Relaxed structures from a DFT study of MoCl5 adsorbed on bare W(110)

They can include metastable forms and reference structures, such as a clean host or a free molecule. Learned potentials proposed many of the starting structures, and made any amorphous part.

A slab (Cl5MoW64, net moment 0.9 μB), relaxed in r2SCAN+rVV10 with the first 32 atoms held:
70
Lattice="10.9511 0 0 -3.6504 10.3248 0 0 0 28" pbc="T T F"
W 0.913 1.291 5
W 3.65 1.291 5
W 6.388 1.291 5
W 9.126 1.291 5
W 0 3.872 5
W 2.738 3.872 5
W 5.476 3.872 5
W 8.213 3.872 5
W -0.913 6.453 5
W 1.825 6.453 5
W 4.563 6.453 5
W 7.301 6.453 5
W -1.825 9.034 5
W 0.913 9.034 5
W 3.65 9.034 5
W 6.388 9.034 5
W 0 0 7.235
W 2.738 0 7.235
W 5.476 0 7.235
W 8.213 0 7.235
W -0.913 2.581 7.235
W 1.825 2.581 7.235
W 4.563 2.581 7.235
W 7.301 2.581 7.235
W -1.825 5.162 7.235
W 0.913 5.162 7.235
W 3.65 5.162 7.235
W 6.388 5.162 7.235
W -2.738 7.744 7.235
W 0 7.744 7.235
W 2.738 7.744 7.235
W 5.476 7.744 7.235
W 0.918 1.29 9.473
W 3.657 1.282 9.476
W 6.383 1.293 9.481
W 9.141 1.298 9.463
W 0.002 3.877 9.478
W 2.736 3.867 9.478
W 5.481 3.866 9.473
W 8.208 3.878 9.473
W 4.548 6.445 9.462
W -0.919 6.461 9.476
W 1.82 6.454 9.473
W 7.306 6.451 9.481
W -1.837 9.046 9.491
W 0.925 9.023 9.492
W 3.65 9.025 9.481
W 6.389 9.044 9.481
W 2.744 0.008 11.63
W 8.233 0.027 11.615
W -0.902 2.602 11.607
W 1.835 2.578 11.624
W 4.547 2.606 11.639
W -1.809 5.138 11.639
W 3.64 5.142 11.606
W 0.903 5.165 11.624
W -0.006 7.735 11.63
W 5.455 7.717 11.616
W 5.445 0.047 11.665
W 7.292 2.625 11.661
W 6.397 5.119 11.662
W -2.707 7.697 11.665
W -0.005 0.022 11.779
W 2.743 7.721 11.779
Cl 7.046 0.714 13.728
Cl 6.645 7.027 13.726
Mo 5.018 9.033 13.846
Cl 10.713 0.065 14.176
Cl 2.974 7.678 14.176
Cl 5.023 9.028 16.239

A slab (Cl5MoW64), relaxed in r2SCAN+rVV10 with the first 32 atoms held:
70
Lattice="10.9511 0 0 -3.6504 10.3248 0 0 0 28" pbc="T T F"
W 0.913 1.291 5
W 3.65 1.291 5
W 6.388 1.291 5
W 9.126 1.291 5
W 0 3.872 5
W 2.738 3.872 5
W 5.476 3.872 5
W 8.213 3.872 5
W -0.913 6.453 5
W 1.825 6.453 5
W 4.563 6.453 5
W 7.301 6.453 5
W -1.825 9.034 5
W 0.913 9.034 5
W 3.65 9.034 5
W 6.388 9.034 5
W 0 0 7.235
W 2.738 0 7.235
W 5.476 0 7.235
W 8.213 0 7.235
W -0.913 2.581 7.235
W 1.825 2.581 7.235
W 4.563 2.581 7.235
W 7.301 2.581 7.235
W -1.825 5.162 7.235
W 0.913 5.162 7.235
W 3.65 5.162 7.235
W 6.388 5.162 7.235
W -2.738 7.744 7.235
W 0 7.744 7.235
W 2.738 7.744 7.235
W 5.476 7.744 7.235
W 0.012 3.87 9.444
W 0.919 1.286 9.477
W 3.654 1.28 9.501
W 6.387 1.3 9.492
W 9.126 1.298 9.473
W 2.751 3.858 9.498
W 5.49 3.868 9.511
W 8.223 3.889 9.467
W -0.907 6.447 9.488
W 1.824 6.448 9.476
W 4.57 6.452 9.48
W 7.308 6.457 9.461
W -1.824 9.025 9.467
W 0.895 9.01 9.462
W 3.653 9.024 9.454
W 6.384 9.037 9.478
W -0.876 2.574 11.634
W 1.748 2.635 11.644
W 3.636 5.18 11.636
W 9.106 5.162 11.603
W 8.214 7.734 11.627
W 5.47 7.759 11.621
W -3.625 10.273 11.601
W 1.861 10.281 11.636
W 7.329 2.6 11.68
W 0.941 5.138 11.661
W 6.418 5.158 11.682
W 2.794 7.704 11.662
W -0.047 7.796 11.654
W -0.868 10.312 11.685
W 4.562 10.29 11.712
W 4.646 2.509 11.888
Mo 6.338 1.202 13.623
Cl 2.841 1.683 13.591
Cl 4.868 4.462 13.621
Cl 1.241 6.87 13.559
Cl 8.766 1.582 13.67
Cl 5.387 1.177 15.72

A slab (Cl5MoW64), relaxed in r2SCAN+rVV10 with the first 32 atoms held:
70
Lattice="10.9511 0 0 -3.6504 10.3248 0 0 0 28" pbc="T T F"
W 0.913 1.291 5
W 3.65 1.291 5
W 6.388 1.291 5
W 9.126 1.291 5
W 0 3.872 5
W 2.738 3.872 5
W 5.476 3.872 5
W 8.213 3.872 5
W -0.913 6.453 5
W 1.825 6.453 5
W 4.563 6.453 5
W 7.301 6.453 5
W -1.825 9.034 5
W 0.913 9.034 5
W 3.65 9.034 5
W 6.388 9.034 5
W 0 0 7.235
W 2.738 0 7.235
W 5.476 0 7.235
W 8.213 0 7.235
W -0.913 2.581 7.235
W 1.825 2.581 7.235
W 4.563 2.581 7.235
W 7.301 2.581 7.235
W -1.825 5.162 7.235
W 0.913 5.162 7.235
W 3.65 5.162 7.235
W 6.388 5.162 7.235
W -2.738 7.744 7.235
W 0 7.744 7.235
W 2.738 7.744 7.235
W 5.476 7.744 7.235
W 1.837 6.469 9.446
W 0.903 1.292 9.476
W 3.64 1.294 9.464
W 6.379 1.289 9.485
W 9.106 1.27 9.453
W 0.001 3.874 9.47
W 2.735 3.878 9.491
W 5.478 3.873 9.486
W 8.22 3.877 9.471
W 4.575 6.449 9.476
W 7.312 6.446 9.468
W -0.905 6.456 9.494
W -1.827 9.032 9.487
W 0.894 9.04 9.477
W 3.642 9.036 9.476
W 6.386 9.031 9.477
W 2.721 0.028 11.645
W 10.909 0.026 11.629
W 4.537 2.592 11.641
W 7.31 2.565 11.634
W 2.743 7.742 11.601
W 5.481 7.761 11.627
W 5.47 0.04 11.664
W 1.819 2.543 11.732
W -0.91 2.58 11.668
W 6.409 5.123 11.653
W 0.914 5.175 11.676
W 3.615 5.22 11.661
W 9.088 5.152 11.723
W 0.062 7.73 11.654
W 8.179 7.76 11.65
W 4.598 10.287 11.66
Cl 6.986 0.905 13.6
Mo 0.011 3.896 13.624
Cl 4.88 4.296 13.585
Cl -1.246 8.633 13.561
Cl 1.835 2.542 14.285
Cl 9.08 5.172 14.276

A slab (Cl5MoW64), relaxed in rev-vdW-DF2 with the first 32 atoms held:
70
Lattice="10.9873 0 0 -3.6624 10.3589 0 0 0 28.0924" pbc="T T F"
W 0.916 1.295 5.016
W 3.662 1.295 5.016
W 6.409 1.295 5.016
W 9.156 1.295 5.016
W 0 3.885 5.016
W 2.747 3.885 5.016
W 5.494 3.885 5.016
W 8.24 3.885 5.016
W -0.916 6.474 5.016
W 1.831 6.474 5.016
W 4.578 6.474 5.016
W 7.325 6.474 5.016
W -1.831 9.064 5.016
W 0.916 9.064 5.016
W 3.662 9.064 5.016
W 6.409 9.064 5.016
W 0 0 7.259
W 2.747 0 7.259
W 5.494 0 7.259
W 8.24 0 7.259
W -0.916 2.59 7.259
W 1.831 2.59 7.259
W 4.578 2.59 7.259
W 7.325 2.59 7.259
W -1.831 5.179 7.259
W 0.916 5.179 7.259
W 3.662 5.179 7.259
W 6.409 5.179 7.259
W -2.747 7.77 7.259
W 0 7.77 7.259
W 2.747 7.77 7.259
W 5.494 7.77 7.259
W 0.911 1.29 9.507
W 3.666 1.29 9.5
W 6.395 1.301 9.518
W 9.145 1.299 9.506
W -0.006 3.888 9.501
W 2.743 3.868 9.489
W 5.484 3.882 9.51
W 8.242 3.881 9.508
W -0.91 6.471 9.5
W 1.829 6.478 9.508
W 4.587 6.477 9.51
W 7.329 6.491 9.489
W -1.827 9.068 9.507
W 0.926 9.06 9.506
W 3.677 9.057 9.518
W 6.406 9.069 9.5
W 1.813 2.573 11.642
W -2.728 7.786 11.641
W -0.003 0.01 11.659
W 8.248 0.008 11.665
W -0.885 2.582 11.673
W 7.383 2.573 11.699
W 3.64 5.149 11.656
W -1.782 5.187 11.69
W 0.867 5.171 11.689
W 6.432 5.211 11.657
W -0.03 7.776 11.673
W 2.688 7.786 11.699
W -0.913 10.349 11.659
W 1.824 10.35 11.665
W 4.563 2.581 11.796
W 5.51 7.778 11.796
Cl 7.447 4.268 13.765
Cl 2.631 6.088 13.767
Mo 5.037 5.178 13.851
Cl 4.394 2.798 14.191
Cl 5.678 7.558 14.191
Cl 5.04 5.172 16.247

A slab (Cl5MoW64, net moment 0.6 μB), relaxed in vdW-DF2 with the first 32 atoms held:
70
Lattice="11.2424 0 0 -3.7475 10.5994 0 0 0 28.7448" pbc="T T F"
W 0.937 1.325 5.133
W 3.747 1.325 5.133
W 6.558 1.325 5.133
W 9.369 1.325 5.133
W 0 3.975 5.133
W 2.811 3.975 5.133
W 5.622 3.975 5.133
W 8.431 3.975 5.133
W -0.937 6.625 5.133
W 1.873 6.625 5.133
W 4.684 6.625 5.133
W 7.495 6.625 5.133
W -1.874 9.274 5.133
W 0.937 9.274 5.133
W 3.747 9.274 5.133
W 6.558 9.274 5.133
W 0 0 7.428
W 2.811 0 7.428
W 5.622 0 7.428
W 8.431 0 7.428
W -0.937 2.65 7.428
W 1.873 2.65 7.428
W 4.684 2.65 7.428
W 7.495 2.65 7.428
W -1.874 5.299 7.428
W 0.937 5.299 7.428
W 3.747 5.299 7.428
W 6.558 5.299 7.428
W -2.811 7.95 7.428
W 0 7.95 7.428
W 2.811 7.95 7.428
W 5.622 7.95 7.428
W 0.933 1.323 9.729
W 3.748 1.32 9.721
W 6.54 1.34 9.738
W 9.365 1.325 9.717
W -0.014 3.985 9.733
W 2.809 3.96 9.726
W 5.593 3.981 9.734
W 8.431 3.983 9.733
W -0.923 6.615 9.732
W 1.875 6.617 9.733
W 4.712 6.618 9.734
W 7.497 6.639 9.726
W -1.87 9.276 9.729
W 0.941 9.275 9.717
W 3.765 9.26 9.738
W 6.557 9.28 9.721
W 8.445 0.002 11.93
W 11.232 0.009 11.933
W 1.855 2.613 11.904
W 7.528 2.614 11.899
W 10.301 2.639 11.939
W -2.792 7.987 11.903
W 0.004 7.961 11.939
W 2.777 7.985 11.9
W -0.927 10.591 11.933
W 1.861 10.598 11.93
W -1.838 5.283 12.005
W 0.9 5.316 11.999
W 3.727 5.271 11.977
W 6.581 5.328 11.977
W 4.677 2.637 12.091
W 5.627 7.963 12.09
Cl 7.814 5.166 14.333
Mo 5.159 5.305 14.26
Cl 2.522 5.457 14.342
Cl 4.897 2.765 14.564
Cl 5.421 7.84 14.565
Cl 5.173 5.298 16.709

A slab (Cl5MoW64), relaxed in rev-vdW-DF2 with the first 32 atoms held:
70
Lattice="10.9873 0 0 -3.6624 10.3589 0 0 0 28.0924" pbc="T T F"
W 0.916 1.295 5.016
W 3.662 1.295 5.016
W 6.409 1.295 5.016
W 9.156 1.295 5.016
W 0 3.885 5.016
W 2.747 3.885 5.016
W 5.494 3.885 5.016
W 8.24 3.885 5.016
W -0.916 6.474 5.016
W 1.831 6.474 5.016
W 4.578 6.474 5.016
W 7.325 6.474 5.016
W -1.831 9.064 5.016
W 0.916 9.064 5.016
W 3.662 9.064 5.016
W 6.409 9.064 5.016
W 0 0 7.259
W 2.747 0 7.259
W 5.494 0 7.259
W 8.24 0 7.259
W -0.916 2.59 7.259
W 1.831 2.59 7.259
W 4.578 2.59 7.259
W 7.325 2.59 7.259
W -1.831 5.179 7.259
W 0.916 5.179 7.259
W 3.662 5.179 7.259
W 6.409 5.179 7.259
W -2.747 7.77 7.259
W 0 7.77 7.259
W 2.747 7.77 7.259
W 5.494 7.77 7.259
W 0.909 1.297 9.504
W 3.653 1.299 9.492
W 6.399 1.294 9.512
W 9.135 1.275 9.48
W 0.001 3.886 9.499
W 2.744 3.891 9.519
W 5.497 3.886 9.513
W 8.246 3.89 9.499
W -0.908 6.477 9.523
W 1.844 6.49 9.475
W 4.59 6.469 9.506
W 7.336 6.468 9.496
W -1.832 9.062 9.515
W 0.896 9.071 9.507
W 3.653 9.066 9.506
W 6.407 9.061 9.507
W 2.752 7.768 11.639
W 2.723 0.024 11.681
W 5.485 0.042 11.696
W 10.942 0.023 11.663
W -0.915 2.588 11.703
W 4.554 2.604 11.674
W 7.331 2.571 11.667
W 6.432 5.136 11.687
W 0.916 5.188 11.714
W 3.622 5.241 11.694
W 0.068 7.749 11.687
W 5.502 7.786 11.662
W 8.208 7.792 11.686
W 4.619 10.318 11.694
W 1.831 2.549 11.759
W 9.115 5.174 11.751
Cl 7.019 0.895 13.641
Cl 4.895 4.332 13.631
Cl -1.226 8.655 13.61
Mo 0.005 3.898 13.662
Cl 1.843 2.544 14.31
Cl 9.106 5.185 14.302

A slab (Cl5MoW64), relaxed in vdW-DF2 with the first 32 atoms held:
70
Lattice="11.2424 0 0 -3.7475 10.5994 0 0 0 28.7448" pbc="T T F"
W 0.937 1.325 5.133
W 3.747 1.325 5.133
W 6.558 1.325 5.133
W 9.369 1.325 5.133
W 0 3.975 5.133
W 2.811 3.975 5.133
W 5.622 3.975 5.133
W 8.431 3.975 5.133
W -0.937 6.625 5.133
W 1.873 6.625 5.133
W 4.684 6.625 5.133
W 7.495 6.625 5.133
W -1.874 9.274 5.133
W 0.937 9.274 5.133
W 3.747 9.274 5.133
W 6.558 9.274 5.133
W 0 0 7.428
W 2.811 0 7.428
W 5.622 0 7.428
W 8.431 0 7.428
W -0.937 2.65 7.428
W 1.873 2.65 7.428
W 4.684 2.65 7.428
W 7.495 2.65 7.428
W -1.874 5.299 7.428
W 0.937 5.299 7.428
W 3.747 5.299 7.428
W 6.558 5.299 7.428
W -2.811 7.95 7.428
W 0 7.95 7.428
W 2.811 7.95 7.428
W 5.622 7.95 7.428
W 0.93 1.328 9.728
W 3.738 1.331 9.721
W 6.551 1.323 9.737
W 9.347 1.302 9.699
W 0.001 3.977 9.728
W 2.804 3.985 9.747
W 5.624 3.977 9.739
W 8.438 3.979 9.727
W 1.887 6.64 9.693
W 4.696 6.617 9.729
W 7.509 6.62 9.727
W -1.873 9.272 9.742
W 0.919 9.283 9.735
W 3.741 9.275 9.727
W 6.556 9.272 9.726
W -0.925 6.626 9.753
W 11.196 0.026 11.93
W 7.501 2.639 11.938
W 4.667 2.651 11.94
W 2.813 7.941 11.905
W 5.633 7.973 11.928
W 2.779 0.027 11.955
W 5.605 0.045 11.957
W 1.883 2.591 12.029
W -0.933 2.654 11.983
W 0.937 5.306 12.001
W 6.59 5.251 11.96
W 9.313 5.298 12.023
W 3.7 5.369 11.97
W 0.081 7.919 11.965
W 8.385 7.979 11.957
W 4.733 10.555 11.969
Cl 7.24 0.901 14.025
Mo 0.006 3.983 13.987
Cl 4.98 4.495 14.014
Cl -1.187 8.834 13.996
Cl 1.865 2.61 14.715
Cl 9.339 5.289 14.707
